Relaxed point defects in MoRb2O4 (C2/m)

Each is one defect in a periodic cell, named by the atoms that it adds and removes. Nearby atoms may have rearranged, and its site needn't be the most stable one. Unless it was free, the lattice is the bulk crystal's, which may come from another functional.

Rb in place of one O atom (Mo8O31Rb17, charge +3), loosely relaxed in r2SCAN+rVV10:
56
Lattice="3.262 6.141 -6.9491 3.262 -6.141 -6.9491 -9.4908 0 -7.1479" pbc="T T T"
O -2.842 0.368 -18.626
Mo -1.673 -0.912 -18.533
O -0.116 -0.259 -18.136
Rb -3.517 0.225 -15.814
Rb 1.134 0.167 -15.59
O -1.221 -1.586 -14.592
O -1.362 1.48 -14.537
Rb -4.715 -4.686 -13.885
O -4.707 -1.699 -13.625
O 1.706 -1.643 -13.568
O -4.766 1.251 -13.617
O 1.857 1.64 -13.321
O -4.805 4.524 -13.155
Mo -4.956 -0.216 -12.658
Mo 1.506 -3.068 -12.55
Mo 1.55 3.114 -12.392
Rb -0.356 0.019 -12.297
Rb -2.68 2.637 -12.255
Rb 3.709 -0.095 -12.217
Rb -2.589 -2.827 -12.052
O -6.563 -0.167 -11.939
O 0.062 -2.867 -11.554
O -0.051 3.051 -11.64
O 2.965 -3.213 -11.542
O -3.738 -0.18 -11.375
O 2.808 3.328 -11.16
O -5.55 3.943 -10.304
O -5.839 -3.19 -9.725
O 0.288 -0.006 -9.619
O 3.233 0.05 -9.477
O -2.924 -3.176 -9.38
Rb -6.349 -0.404 -9.271
O -3.037 2.795 -9.332
Rb 3.697 -2.707 -9.014
Rb -0.213 3.207 -8.884
Rb -2.452 -0.093 -8.762
Mo -4.598 3.262 -8.769
Rb -0.154 -3.057 -8.748
Mo -4.491 -3.196 -8.562
Mo 1.702 0.078 -8.565
Rb 3.902 3.09 -8.593
O -5.44 1.936 -8.008
O 1.601 1.56 -7.626
O -4.685 -1.774 -7.533
O 1.687 -1.327 -7.498
O 1.795 4.78 -7.512
O 1.957 -4.64 -7.44
O -1.916 1.632 -6.599
O -1.643 -1.646 -6.528
Rb 2.357 2.721 -5.399
Rb -3.852 -0.104 -5.344
Rb 2.198 -2.964 -5.152
Rb 0.105 0.037 -5.15
O -2.497 0.183 -2.789
O 0.411 0.085 -2.22
Mo -1.239 0.078 -1.551

Rb in place of one O atom (Mo8O31Rb17, charge -1, atomic moments summing to 1.7 μB), loosely relaxed in r2SCAN+rVV10:
56
Lattice="3.262 6.141 -6.9491 3.262 -6.141 -6.9491 -9.4908 0 -7.1479" pbc="T T T"
Mo -1.444 -0.32 -18.838
O -3.144 0.266 -18.561
O 0.172 0.2 -18.223
Rb -3.395 -0.023 -15.85
Rb 0.858 -0.006 -15.631
O -1.397 -1.706 -14.571
O -1.399 1.484 -14.498
Rb -4.637 -4.552 -14.362
O -4.743 -1.807 -13.608
O -4.682 1.21 -13.623
O 1.682 -1.586 -13.522
O 1.755 1.63 -13.357
O -4.608 4.814 -13.442
Mo -4.846 -0.279 -12.654
Mo 1.577 -3.044 -12.533
Rb -6.765 2.994 -12.403
Mo 1.566 3.106 -12.395
Rb -0.549 -0.037 -12.303
Rb 3.752 -0.04 -12.279
Rb -2.825 2.907 -12.266
Rb -2.623 -3.126 -12.024
O -6.463 -0.222 -11.899
O 3.096 -3.141 -11.606
O -0.022 3.112 -11.612
O 0.144 -2.894 -11.493
O -3.511 -0.313 -11.453
O 2.892 3.213 -11.218
O -5.81 -3.128 -9.707
O 0.184 0.298 -9.593
O 3.134 0.238 -9.493
O -3.265 2.694 -9.513
O -6.305 2.958 -9.536
O -2.885 -3.189 -9.311
Rb -6.326 -0.394 -9.211
Rb 3.615 -2.467 -9.099
Rb -0.381 3.209 -8.881
Rb -0.176 -3.13 -8.723
Rb -2.535 -0.034 -8.746
Mo -4.767 2.974 -8.61
Mo -4.473 -3.204 -8.534
Mo 1.622 0.251 -8.547
Rb 3.979 3.135 -8.501
O 1.993 -4.586 -7.594
O 1.567 -1.231 -7.578
O 1.687 4.733 -7.614
O -4.594 -1.772 -7.517
O -4.969 1.583 -7.513
O 1.591 1.663 -7.493
O -1.775 1.652 -6.594
O -1.569 -1.64 -6.517
Rb -3.824 -0.047 -5.387
Rb 0.273 0.07 -5.187
Rb 2.389 -3.121 -5.135
O -2.671 0.196 -2.78
O 0.348 -0.057 -2.358
Mo -1.296 0.049 -1.639

Rb in place of one O atom (Mo8O31Rb17, charge -3), loosely relaxed in r2SCAN+rVV10:
56
Lattice="3.262 6.141 -6.9491 3.262 -6.141 -6.9491 -9.4908 0 -7.1479" pbc="T T T"
Mo -1.436 -0.324 -18.822
O -3.124 0.267 -18.546
O 0.166 0.167 -18.175
Rb -3.473 0.003 -15.853
Rb 0.777 -0.009 -15.542
O -1.501 -1.665 -14.614
O -1.465 1.501 -14.483
Rb -4.677 -4.583 -14.399
O -4.694 -1.838 -13.606
O -4.632 1.24 -13.57
O 1.592 -1.544 -13.412
O -4.571 4.795 -13.381
O 1.677 1.619 -13.313
Mo -4.783 -0.295 -12.656
Mo 1.599 -3.056 -12.457
Rb 3.793 -0.08 -12.457
Rb -6.714 2.965 -12.474
Rb -0.57 -0.074 -12.275
Mo 1.588 3.101 -12.347
Rb -2.76 2.909 -12.209
Rb -2.62 -3.166 -12.032
O -6.437 -0.264 -11.962
O 0.076 -2.914 -11.487
O 0.011 3.142 -11.519
O -3.439 -0.339 -11.448
O 3.01 3.141 -11.275
O -5.866 -3.099 -9.704
O 3.13 0.191 -9.594
O 0.147 0.343 -9.591
O -6.32 2.902 -9.577
O -3.242 2.725 -9.465
O 0.211 -5.948 -9.397
O -2.941 -3.159 -9.301
Rb -6.305 -0.333 -9.28
Rb 3.607 -2.536 -9.211
Rb -0.391 3.248 -8.761
Rb -0.225 -3.155 -8.727
Rb -2.548 -0.011 -8.652
Mo 1.634 0.231 -8.614
Mo -4.793 2.98 -8.611
Rb 3.995 3.205 -8.571
Mo -4.529 -3.173 -8.512
O 2.041 -4.48 -7.778
O 1.783 4.653 -7.814
O 1.569 -1.252 -7.651
O -4.636 -1.731 -7.486
O -4.977 1.562 -7.524
O 1.687 1.628 -7.546
O -1.562 -1.643 -6.473
O -1.744 1.578 -6.456
Rb 2.421 -3.118 -5.235
Rb -3.749 -0.024 -5.209
Rb 0.339 0.077 -5.157
O 0.022 3.13 -4.834
O 0.413 -0.036 -2.333
Mo -1.354 0.081 -1.752

Rb in place of one O atom (Mo8O31Rb17, charge +2, atomic moments summing to 0.8 μB), loosely relaxed in r2SCAN+rVV10:
56
Lattice="3.262 6.141 -6.9491 3.262 -6.141 -6.9491 -9.4908 0 -7.1479" pbc="T T T"
O -2.894 0.326 -18.543
Mo -1.595 -0.877 -18.408
O -0.101 0.086 -18.277
O -2.639 -2.133 -17.22
Rb -3.486 0.303 -15.802
Rb 1.073 0.167 -15.638
O -1.258 -1.462 -14.661
O -1.303 1.569 -14.54
Rb -4.735 -4.807 -13.829
O -4.73 -1.791 -13.579
O 1.735 -1.663 -13.56
O -4.795 1.162 -13.607
O 1.902 1.604 -13.303
O -4.705 4.338 -12.942
Mo -4.969 -0.298 -12.636
Mo 1.522 -3.074 -12.525
Mo 1.582 3.081 -12.384
Rb -0.349 -0.012 -12.326
Rb -2.671 2.533 -12.252
Rb 3.79 -0.147 -12.198
Rb -2.576 -2.956 -12.111
O -6.579 -0.252 -11.921
O -0.017 3.011 -11.628
O 2.969 -3.219 -11.501
O 0.073 -2.845 -11.543
O -3.745 -0.252 -11.359
O 2.836 3.316 -11.151
O -5.814 -3.108 -9.719
O 0.3 -0.04 -9.625
O 3.241 0.094 -9.475
O -3.154 2.824 -9.455
O -2.885 -3.084 -9.392
Rb -6.321 -0.312 -9.26
Rb 3.879 -2.686 -9.003
Rb -0.289 3.174 -8.88
Mo -4.7 3.43 -8.9
Rb -2.455 -0.029 -8.769
Rb -0.13 -3.065 -8.75
Mo -4.452 -3.112 -8.574
Mo 1.711 0.066 -8.566
Rb 3.927 3.101 -8.537
O -5.628 2.123 -8.156
O -4.638 -1.682 -7.556
O 1.559 1.535 -7.61
O 1.966 -4.665 -7.471
O 1.73 -1.349 -7.513
O 1.773 4.753 -7.548
O -1.897 1.611 -6.555
O -1.625 -1.683 -6.53
Rb 2.409 2.724 -5.384
Rb -3.871 -0.14 -5.321
Rb 0.131 0.023 -5.172
Rb 2.229 -3.048 -5.127
O -2.519 0.165 -2.808
O 0.396 0.015 -2.256
Mo -1.249 0.054 -1.58

Rb in place of one O atom (Mo8O31Rb17, charge -2, atomic moments summing to 2.6 μB), loosely relaxed in r2SCAN+rVV10:
56
Lattice="3.262 6.141 -6.9491 3.262 -6.141 -6.9491 -9.4908 0 -7.1479" pbc="T T T"
Mo -1.473 -0.326 -18.717
O -3.203 0.156 -18.426
Rb -3.438 -0.005 -15.727
Rb 0.838 0.001 -15.647
Rb -5.471 3.162 -15.604
O -1.394 -1.689 -14.582
O -1.378 1.531 -14.498
Rb -4.563 -4.67 -14.299
O -4.739 1.288 -13.555
O -4.748 -1.946 -13.512
O 1.695 -1.592 -13.528
O 1.746 1.616 -13.36
O -4.619 4.786 -13.313
Mo -4.85 -0.3 -12.674
Mo 1.591 -3.039 -12.52
Rb -6.777 2.968 -12.406
Mo 1.549 3.097 -12.405
Rb 3.769 -0.059 -12.301
Rb -0.564 -0.042 -12.327
Rb -2.849 2.847 -12.255
O -6.56 -0.281 -12.051
Rb -2.605 -3.066 -12.041
O 3.095 -3.121 -11.569
O -3.382 -0.287 -11.563
O -0.046 3.117 -11.64
O 0.147 -2.882 -11.494
O -3.118 -5.784 -11.292
O 2.862 3.21 -11.215
O -5.839 -3.122 -9.706
O 0.197 0.357 -9.655
O 3.134 0.232 -9.493
O -3.205 2.727 -9.493
O -6.282 2.87 -9.54
Rb -6.256 -0.294 -9.401
O -2.912 -3.104 -9.319
Rb 3.67 -2.496 -9.015
Rb -0.366 3.235 -8.892
Rb -2.525 -0.029 -8.786
Rb -0.186 -3.19 -8.74
Mo 1.606 0.255 -8.575
Mo -4.735 2.993 -8.631
Mo -4.497 -3.16 -8.542
O 1.496 -1.246 -7.651
O 2.022 -4.563 -7.622
O 1.704 4.694 -7.645
O -4.648 -1.722 -7.539
O -4.894 1.598 -7.526
O 1.557 1.643 -7.499
O -1.755 1.646 -6.571
O -1.584 -1.65 -6.533
Rb -3.848 -0.038 -5.375
Rb 2.393 -3.143 -5.154
Rb 0.248 0.053 -5.166
O -2.695 0.192 -2.766
O 0.408 -0.074 -2.325
Mo -1.273 0.041 -1.65

Mo in place of one O atom (Mo9O31Rb16, charge +2), loosely relaxed in r2SCAN+rVV10:
56
Lattice="3.262 6.141 -6.9491 3.262 -6.141 -6.9491 -9.4908 0 -7.1479" pbc="T T T"
O -2.617 0.658 -18.457
Mo -1.764 -1.007 -18.244
O -2.833 -2.363 -17.185
Rb -3.484 0.256 -15.666
Rb 1.224 0.232 -15.396
O -1.549 -1.755 -14.531
O -1.308 1.536 -14.425
O -4.135 -4.793 -14.099
O -4.761 -1.469 -13.581
Mo -5.411 -5.761 -13.444
O 1.551 -1.815 -13.446
O -4.689 1.426 -13.431
O -5.005 4.631 -13.152
O 1.729 1.467 -13.091
Mo -4.866 -0.074 -12.513
Mo 1.397 -3.229 -12.391
Rb -0.589 -0.199 -12.26
Rb -2.896 -3.084 -12.189
Mo 1.597 2.994 -12.218
Rb -7.063 -2.885 -12.127
Rb -2.6 2.728 -12.143
Rb 3.588 -0.271 -12.028
O -6.452 -0.039 -11.728
O -0.157 -3.206 -11.55
O 0.043 3.114 -11.365
O 2.771 -3.215 -11.266
O -3.539 -0.203 -11.345
O 2.961 3.113 -11.104
O -3.412 4.888 -10.266
O 0.466 -0.263 -9.663
O -5.878 -3.034 -9.5
O -2.952 -3.154 -9.358
O 0.806 -5.713 -9.299
O 3.375 -0.071 -9.312
O -3.822 2.064 -9.252
Rb -6.039 -0.016 -9.069
Mo -4.501 3.671 -9.135
Rb -0.124 -3.123 -8.714
Rb 4.02 -2.966 -8.732
Rb -2.289 -0.259 -8.688
Rb -0.451 2.874 -8.697
Mo 1.799 -0.134 -8.501
Rb 3.973 2.967 -8.514
Mo -4.465 -3.126 -8.437
O 1.632 4.444 -7.566
O 1.55 1.321 -7.546
O -4.533 -1.712 -7.372
O 1.747 -1.543 -7.444
O 2.284 -5.019 -6.894
O -1.552 -1.802 -6.399
O -1.78 1.448 -6.426
Rb 2.248 2.694 -5.368
Rb -3.778 -0.186 -5.054
Rb 0.244 -0.086 -5.108
O 0.338 -0.336 -2.31
Mo -1.125 -0.183 -1.332

Mo in place of one O atom (Mo9O31Rb16, charge +4), loosely relaxed in r2SCAN+rVV10:
56
Lattice="3.262 6.141 -6.9491 3.262 -6.141 -6.9491 -9.4908 0 -7.1479" pbc="T T T"
Mo -1.657 -0.367 -18.696
O -3.071 0.564 -18.465
O -0.161 0.286 -18.113
Rb -3.424 0.202 -15.769
Rb 0.955 0.168 -15.511
O -1.657 -1.976 -14.636
O -1.373 1.452 -14.363
O -4.683 -1.463 -13.796
O 1.439 -1.706 -13.633
O -4.63 1.489 -13.64
O -4.856 4.941 -13.466
O 1.788 1.635 -13.304
Mo -4.86 -0.027 -12.773
Mo 1.421 -3.12 -12.579
Mo 1.547 3.119 -12.363
Rb -0.556 -0.117 -12.255
Rb 3.564 -0.147 -12.214
O -6.46 0.035 -12.031
Rb -2.754 2.811 -12.04
Rb -2.901 -2.978 -11.945
O -0.059 -3.125 -11.596
O 2.924 -3.037 -11.637
O -3.627 -0.126 -11.494
O -0.027 3.142 -11.538
O 2.873 3.331 -11.209
O -5.506 4.044 -10.467
O 0.361 -0.033 -9.676
O -5.762 -3.226 -9.598
Rb -5.657 -0.407 -9.539
O 3.281 0.042 -9.445
O -3.968 2.082 -9.159
O -2.938 -3.086 -9.14
Rb 3.694 -2.704 -9.042
O -8.368 -0.541 -9.026
Mo -5.339 3.052 -8.9
Rb -0.137 -3.124 -8.767
Rb -2.282 -0.221 -8.764
Rb 3.996 2.835 -8.763
Rb -0.344 3.008 -8.814
Mo 1.734 0.03 -8.569
Mo -4.512 -3.196 -8.341
O -6.719 1.883 -8.156
O 1.621 4.923 -7.768
O 1.602 1.495 -7.603
O 1.676 -1.404 -7.537
Mo -7.967 0.548 -7.368
O -4.802 -1.776 -7.311
O 3.061 -4.806 -7.013
O -1.807 1.562 -6.621
O -1.633 -1.643 -6.497
Rb 2.407 2.932 -5.537
Rb -3.752 -0.063 -5.262
Rb 0.235 0.062 -5.223
Rb 2.372 -2.822 -5.102
O -1.328 0.892 -2.807
Mo -0.646 0.04 -1.468

Mo in place of one O atom (Mo9O31Rb16, charge -2), loosely relaxed in r2SCAN+rVV10:
56
Lattice="3.262 6.141 -6.9491 3.262 -6.141 -6.9491 -9.4908 0 -7.1479" pbc="T T T"
Mo -1.783 -0.21 -19.055
O -0.233 0.393 -18.275
O -3.3 -0.717 -18.173
Rb -5.261 -2.616 -16.106
Rb -3.388 0.303 -15.757
Rb 0.799 -0.014 -15.711
O -1.629 -1.631 -14.692
O -1.311 1.656 -14.514
Mo -5.615 -5.568 -14.296
O -4.669 5.016 -13.815
O -4.604 -1.345 -13.578
O 1.604 -1.652 -13.52
O -4.672 1.537 -13.493
O 1.659 1.63 -13.491
Mo 1.526 -3.054 -12.458
Mo -4.808 0.058 -12.532
Rb -6.957 -2.928 -12.416
Rb 3.804 0.014 -12.352
Mo 1.589 3.025 -12.42
Rb -2.878 -3.22 -12.272
Rb -0.604 -0.04 -12.341
Rb -2.819 3.284 -12.317
O -6.419 -0.032 -11.821
O -0.019 -3.008 -11.596
O 0.017 2.964 -11.59
O 2.919 -2.999 -11.359
O 3.021 2.899 -11.375
O -3.537 0.043 -11.288
O -5.853 2.685 -9.836
O -5.791 -2.985 -9.693
O 0.369 -0.031 -9.625
O -3.025 3.21 -9.542
O 0.203 -5.746 -9.428
O -2.871 -2.976 -9.411
O 3.303 0.144 -9.434
Rb -6.255 -0.078 -9.077
Rb -0.412 2.83 -8.877
Rb -0.053 -3.152 -8.745
Mo -4.566 3.046 -8.684
Rb 3.949 3.119 -8.69
Mo -4.419 -3.039 -8.565
Rb -2.366 -0.075 -8.647
Mo 1.783 0.014 -8.536
O 1.497 4.325 -7.942
O 2.3 -4.579 -7.676
O 1.807 -1.445 -7.554
O -4.479 1.673 -7.576
O -4.521 -1.631 -7.506
O 1.613 1.385 -7.457
O -1.533 -1.639 -6.429
O -1.612 1.598 -6.449
Rb 2.48 3.044 -5.424
Rb -3.815 0.045 -5.177
Rb 0.285 0.012 -4.941
O 0.419 -0.219 -2.117
Mo -1.507 -0.241 -1.749

Mo in place of one O atom (Mo9O31Rb16, charge -4), relaxed in r2SCAN+rVV10:
56
Lattice="3.262 6.141 -6.9491 3.262 -6.141 -6.9491 -9.4908 0 -7.1479" pbc="T T T"
Mo -1.566 -0.575 -18.792
O -2.78 0.777 -18.562
O 0.122 -0.01 -18.357
Rb -3.371 0.139 -15.729
Rb 0.881 0.092 -15.691
O -1.327 1.812 -14.504
O -1.282 -1.269 -14.416
O -4.908 1.348 -13.752
O -4.795 -1.384 -13.454
O 1.897 1.668 -13.459
O -4.977 4.709 -13.439
O 1.924 -1.493 -13.294
Mo 1.646 3.15 -12.513
Rb -2.889 -3.062 -12.378
Mo 1.54 -2.999 -12.442
Rb -6.923 -2.937 -12.404
Mo -4.939 0.124 -12.437
Rb -0.525 0.117 -12.327
Rb 4.018 0.124 -12.162
Rb -2.717 2.946 -12.144
O -0.096 -2.958 -11.751
O -6.54 -0.349 -11.731
O 0.068 3.038 -11.697
O -3.351 -0.072 -11.571
O 3.016 3.302 -11.365
O 2.733 -3.203 -11.142
O -5.269 1.765 -11.136
Mo -5.557 3.508 -10.501
O 0.259 -0.166 -9.715
O -3.042 -2.959 -9.554
O -6.007 -2.894 -9.622
O 3.251 -0.049 -9.547
O -2.62 3.252 -9.23
Rb -0.284 -3.016 -8.94
Rb -6.563 0.135 -8.942
Rb -2.578 0.3 -8.864
Rb -0.09 3.295 -8.943
Mo 1.702 -0.035 -8.672
Mo -4.55 -2.924 -8.616
Rb 3.92 -2.871 -8.587
Rb 3.979 3.202 -8.624
Mo -4.323 3.407 -8.527
O 1.576 1.493 -7.786
O -4.841 1.843 -7.687
O 1.777 -4.518 -7.594
O -4.6 -1.47 -7.619
O 1.626 -1.418 -7.563
O 1.719 4.862 -7.628
O -1.61 -1.546 -6.601
O -1.525 1.736 -6.553
Rb 2.154 2.928 -5.69
Rb -3.863 0.168 -5.506
Rb 0.32 0.028 -5.247
O -2.756 0.203 -2.83
O 0.208 0.143 -2.466
Mo -1.382 0.179 -1.676

Mo in place of one O atom (Mo9O31Rb16, charge +3, atomic moments summing to 0.9 μB), loosely relaxed in r2SCAN+rVV10:
56
Lattice="3.262 6.141 -6.9491 3.262 -6.141 -6.9491 -9.4908 0 -7.1479" pbc="T T T"
Mo -1.644 -0.332 -18.731
O -3.047 0.618 -18.436
O -0.083 0.227 -18.157
Rb -3.425 0.183 -15.772
Rb 0.875 0.111 -15.524
O -1.72 -1.966 -14.616
O -1.376 1.464 -14.35
O -4.731 -1.47 -13.779
O 1.47 -1.697 -13.616
O -4.609 1.473 -13.628
O -4.862 4.94 -13.468
O 1.755 1.613 -13.326
Mo -4.854 -0.037 -12.754
Mo 1.45 -3.11 -12.562
Mo 1.545 3.09 -12.366
Rb -7.088 -2.838 -12.251
Rb -0.588 -0.14 -12.258
Rb 3.621 -0.109 -12.22
Rb -2.902 -3.03 -11.993
O -6.452 0.047 -12.009
Rb -2.793 2.868 -12.025
O -0.033 -3.106 -11.58
O 2.952 -3.016 -11.624
O -3.61 -0.176 -11.49
O -0.025 3.128 -11.533
O 2.882 3.246 -11.218
O -5.434 4.106 -10.524
O 0.35 0.013 -9.671
O -5.761 -3.199 -9.575
Rb -5.672 -0.38 -9.505
O 3.266 0.042 -9.433
O -2.923 -3.113 -9.155
O -4.019 2.02 -9.213
O -8.405 -0.561 -9.075
Rb 3.668 -2.723 -9.012
Mo -5.35 3.082 -8.943
Rb -0.12 -3.175 -8.753
Rb -0.321 3.032 -8.8
Rb -2.294 -0.214 -8.749
Rb 4.006 2.848 -8.727
Mo 1.721 0.043 -8.557
Mo -4.492 -3.192 -8.339
O -6.783 1.948 -8.272
O 1.638 4.897 -7.74
O 1.607 1.499 -7.576
O 1.637 -1.391 -7.528
Mo -7.971 0.576 -7.422
O -4.735 -1.767 -7.309
O 2.977 -4.795 -7.044
O -1.773 1.568 -6.598
O -1.613 -1.658 -6.48
Rb 2.447 2.96 -5.507
Rb -3.74 -0.051 -5.238
Rb 0.249 0.053 -5.175
O -1.373 0.872 -2.822
Mo -0.657 0.039 -1.468

Mo in place of one O atom (Mo9O31Rb16, charge +1, atomic moments summing to 0.8 μB), loosely relaxed in r2SCAN+rVV10:
56
Lattice="3.262 6.141 -6.9491 3.262 -6.141 -6.9491 -9.4908 0 -7.1479" pbc="T T T"
O -3.139 0.242 -18.575
Mo -1.695 -1.106 -18.335
O -2.908 -2.175 -17.08
Rb -3.467 0.26 -15.708
Rb -5.48 2.953 -15.667
Rb 1.176 0.179 -15.413
O -1.425 -1.723 -14.553
O -1.288 1.556 -14.441
O -4.295 -4.626 -13.993
O -4.762 -1.442 -13.566
Mo -5.512 -5.721 -13.395
O 1.606 -1.801 -13.404
O -4.685 1.437 -13.415
O -4.766 4.721 -13.255
O 1.66 1.486 -13.118
Mo -4.823 -0.06 -12.484
Mo 1.435 -3.229 -12.379
Rb -0.562 -0.207 -12.265
Rb -2.827 -3.058 -12.235
Rb -2.557 2.729 -12.184
Mo 1.599 3 -12.223
Rb -7.028 -2.914 -12.143
Rb 3.602 -0.203 -12.057
O -6.385 -0.038 -11.646
O -0.105 -3.182 -11.514
O -3.431 -0.201 -11.394
O 2.815 -3.268 -11.266
O 0.062 3.151 -11.341
O 2.986 3.043 -11.135
O -3.372 4.784 -10.285
O -5.83 -3.055 -9.558
O 0.426 -0.187 -9.626
O -2.905 -3.151 -9.368
O 3.338 -0.032 -9.308
O -4.08 1.932 -9.27
O 0.762 -5.754 -9.195
Mo -4.529 3.619 -9.161
Rb -6.281 -0.084 -8.926
Rb -0.083 -3.172 -8.667
Rb 3.994 -2.923 -8.715
Rb -2.327 -0.219 -8.694
Rb -0.38 2.981 -8.665
Mo -4.431 -3.123 -8.471
Mo 1.776 -0.089 -8.481
O 1.561 1.357 -7.5
O 1.741 4.392 -7.513
O -4.513 -1.706 -7.412
O 1.73 -1.502 -7.429
O 2.258 -4.949 -6.987
O -1.538 -1.78 -6.385
O -1.778 1.463 -6.441
Rb 2.296 2.73 -5.293
Rb 0.297 -0.074 -5.154
Rb -3.757 -0.172 -4.999
O 0.308 -0.41 -2.455
Mo -1.051 -0.242 -1.34

Mo in place of one O atom (Mo9O31Rb16, charge +5, atomic moments summing to 0.9 μB), loosely relaxed in r2SCAN+rVV10:
56
Lattice="3.262 6.141 -6.9491 3.262 -6.141 -6.9491 -9.4908 0 -7.1479" pbc="T T T"
Mo -1.691 -0.475 -18.674
O -3.178 0.357 -18.606
O -0.339 0.412 -18.096
Rb -3.405 0.249 -15.813
Rb 0.98 0.218 -15.487
O -1.541 -1.936 -14.605
O -1.371 1.485 -14.372
O -4.599 -1.466 -13.844
O -4.641 1.495 -13.664
O 1.481 -1.719 -13.604
O -4.598 4.952 -13.454
O 1.875 1.664 -13.282
Mo -4.852 -0.037 -12.822
Mo 1.394 -3.146 -12.565
Mo 1.566 3.144 -12.351
Rb -0.516 -0.087 -12.259
Rb 3.472 -0.216 -12.137
O -6.465 -0.019 -12.101
Rb -2.716 2.751 -12.056
Rb -2.9 -2.923 -11.914
O -0.105 -3.131 -11.617
O 2.863 -3.141 -11.556
O -3.646 -0.097 -11.516
O -0.014 3.116 -11.546
O 2.866 3.447 -11.178
O -5.392 4.08 -10.456
O 0.392 -0.034 -9.68
O -5.775 -3.228 -9.633
Rb -5.664 -0.398 -9.616
O 3.308 0.071 -9.402
O -2.963 -3.033 -9.133
O -3.844 2.145 -9.114
Rb 3.729 -2.673 -9.001
O -8.494 -0.397 -9.006
Mo -5.221 3.086 -8.851
Rb -0.174 -3.042 -8.788
Rb -2.267 -0.219 -8.78
Rb 3.994 2.862 -8.755
Rb -0.42 2.96 -8.833
Mo 1.745 0.051 -8.554
Mo -4.54 -3.163 -8.354
O -6.548 1.883 -8.066
O 1.58 4.889 -7.735
O 1.583 1.525 -7.604
O 1.69 -1.388 -7.525
Mo -7.787 0.557 -7.355
O -4.874 -1.736 -7.341
O 3.147 -4.934 -7.096
O -1.851 1.551 -6.624
O -1.666 -1.635 -6.506
Rb 2.363 2.867 -5.479
Rb -3.784 -0.083 -5.271
Rb 0.211 0.054 -5.265
Rb 2.363 -2.897 -5.15
O -1.656 0.733 -2.763
Mo -0.776 0.011 -1.493

Mo in place of one O atom (Mo9O31Rb16, charge -1, atomic moments summing to 0.9 μB), loosely relaxed in r2SCAN+rVV10:
56
Lattice="3.262 6.141 -6.9491 3.262 -6.141 -6.9491 -9.4908 0 -7.1479" pbc="T T T"
Mo -1.767 -0.2 -19.056
O -0.199 0.358 -18.317
O -3.271 -0.68 -18.179
Rb -5.284 -2.623 -16.09
Rb 0.864 -0.007 -15.731
Rb -3.374 0.273 -15.718
O -1.601 -1.626 -14.67
O -1.288 1.646 -14.515
Mo -5.657 -5.595 -14.283
O -4.695 5.005 -13.816
O -4.634 -1.359 -13.574
O 1.625 -1.641 -13.523
O -4.683 1.523 -13.495
O 1.693 1.635 -13.488
Mo 1.517 -3.048 -12.468
Mo -4.828 0.048 -12.532
Rb -6.999 -2.906 -12.372
Mo 1.578 3.05 -12.445
Rb -2.869 -3.186 -12.272
Rb -0.609 -0.046 -12.343
Rb 3.739 0.004 -12.254
Rb -2.807 3.247 -12.322
O -6.438 -0.022 -11.817
O -0.033 -2.998 -11.618
O 0.016 3.04 -11.606
O 2.897 -3.01 -11.351
O -3.556 0.027 -11.294
O 2.958 2.995 -11.329
O -5.863 2.727 -9.822
O -5.799 -3.014 -9.694
O 0.394 -0.017 -9.637
O 0.377 -5.797 -9.548
O -3.024 3.221 -9.543
O -2.87 -3.001 -9.426
O 3.323 0.147 -9.406
Rb -6.242 -0.076 -9.085
Rb -0.4 2.834 -8.877
Rb -0.051 -3.17 -8.786
Rb -2.367 -0.068 -8.683
Mo -4.56 3.057 -8.677
Rb 3.98 3.066 -8.658
Mo -4.415 -3.054 -8.576
Mo 1.788 0.016 -8.528
O 1.503 4.345 -7.832
O 2.188 -4.623 -7.58
O 1.79 -1.449 -7.554
O -4.491 1.671 -7.583
O -4.522 -1.641 -7.526
O 1.613 1.387 -7.446
O -1.535 -1.622 -6.462
O -1.621 1.609 -6.466
Rb 2.482 3.019 -5.375
Rb -3.857 0.049 -5.262
Rb 0.278 0.042 -5.036
O 0.397 -0.239 -2.197
Mo -1.428 -0.245 -1.655

Mo in place of one Rb atom (Mo9O32Rb15, charge +5), loosely relaxed in r2SCAN+rVV10:
56
Lattice="3.262 6.141 -6.9491 3.262 -6.141 -6.9491 -9.4908 0 -7.1479" pbc="T T T"
O -1.489 0.142 -18.007
Rb -3.342 -0.204 -15.873
Rb 0.895 -0.031 -15.915
O -1.55 1.663 -14.666
O -1.418 -2.137 -14.367
O -4.712 1.43 -13.711
O -4.365 -4.771 -13.604
O -4.817 -1.451 -13.645
O 1.462 2.038 -13.492
O 1.435 -2.013 -13.426
O -4.517 4.708 -13.43
Mo -4.944 0.022 -12.686
Rb -0.543 0.147 -12.565
Rb -6.881 3.031 -12.435
Mo 1.254 3.335 -12.359
Rb 3.338 0.022 -12.17
Rb -2.851 2.761 -12.203
Mo 1.003 -3.059 -12.113
Rb -2.982 -2.795 -12.101
O -6.528 0.085 -11.906
O -3.621 0.015 -11.476
O -0.171 2.985 -11.464
O 2.656 3.426 -11.358
O -0.278 -2.309 -11.223
O 2.389 -3.279 -11.113
O 0.722 0.369 -9.969
O -5.789 -2.873 -9.825
O -5.759 2.836 -9.716
O -2.973 3.294 -9.502
O -2.983 -3.128 -9.366
Rb -1.824 -0.416 -9.388
O 3.471 -0.075 -9.347
Rb -6.687 -0.053 -9.231
Rb -0.112 -3.423 -8.681
Mo -4.401 2.833 -8.651
Rb -0.136 3.139 -8.691
Rb 3.932 3.056 -8.704
Rb 3.851 -3.096 -8.63
Mo -4.55 -3.036 -8.63
Mo 1.853 0.067 -8.635
O -4.168 1.011 -7.94
O 1.395 -1.382 -7.717
O -4.598 -1.499 -7.469
O 1.74 1.439 -7.532
O 1.81 4.634 -7.353
O 1.846 -4.797 -7.306
Mo -3.871 -0.048 -6.477
O -2.345 -1.087 -6.299
Mo -7.284 0.002 -5.663
O -2.951 1.356 -5.713
O -5.303 -0.043 -5.363
Rb 2.401 -2.895 -5.35
Rb 0.222 0.179 -5.218
O -2.803 -0.044 -2.46
O 0.12 -0.066 -2.392
Mo -1.361 -0.071 -1.423
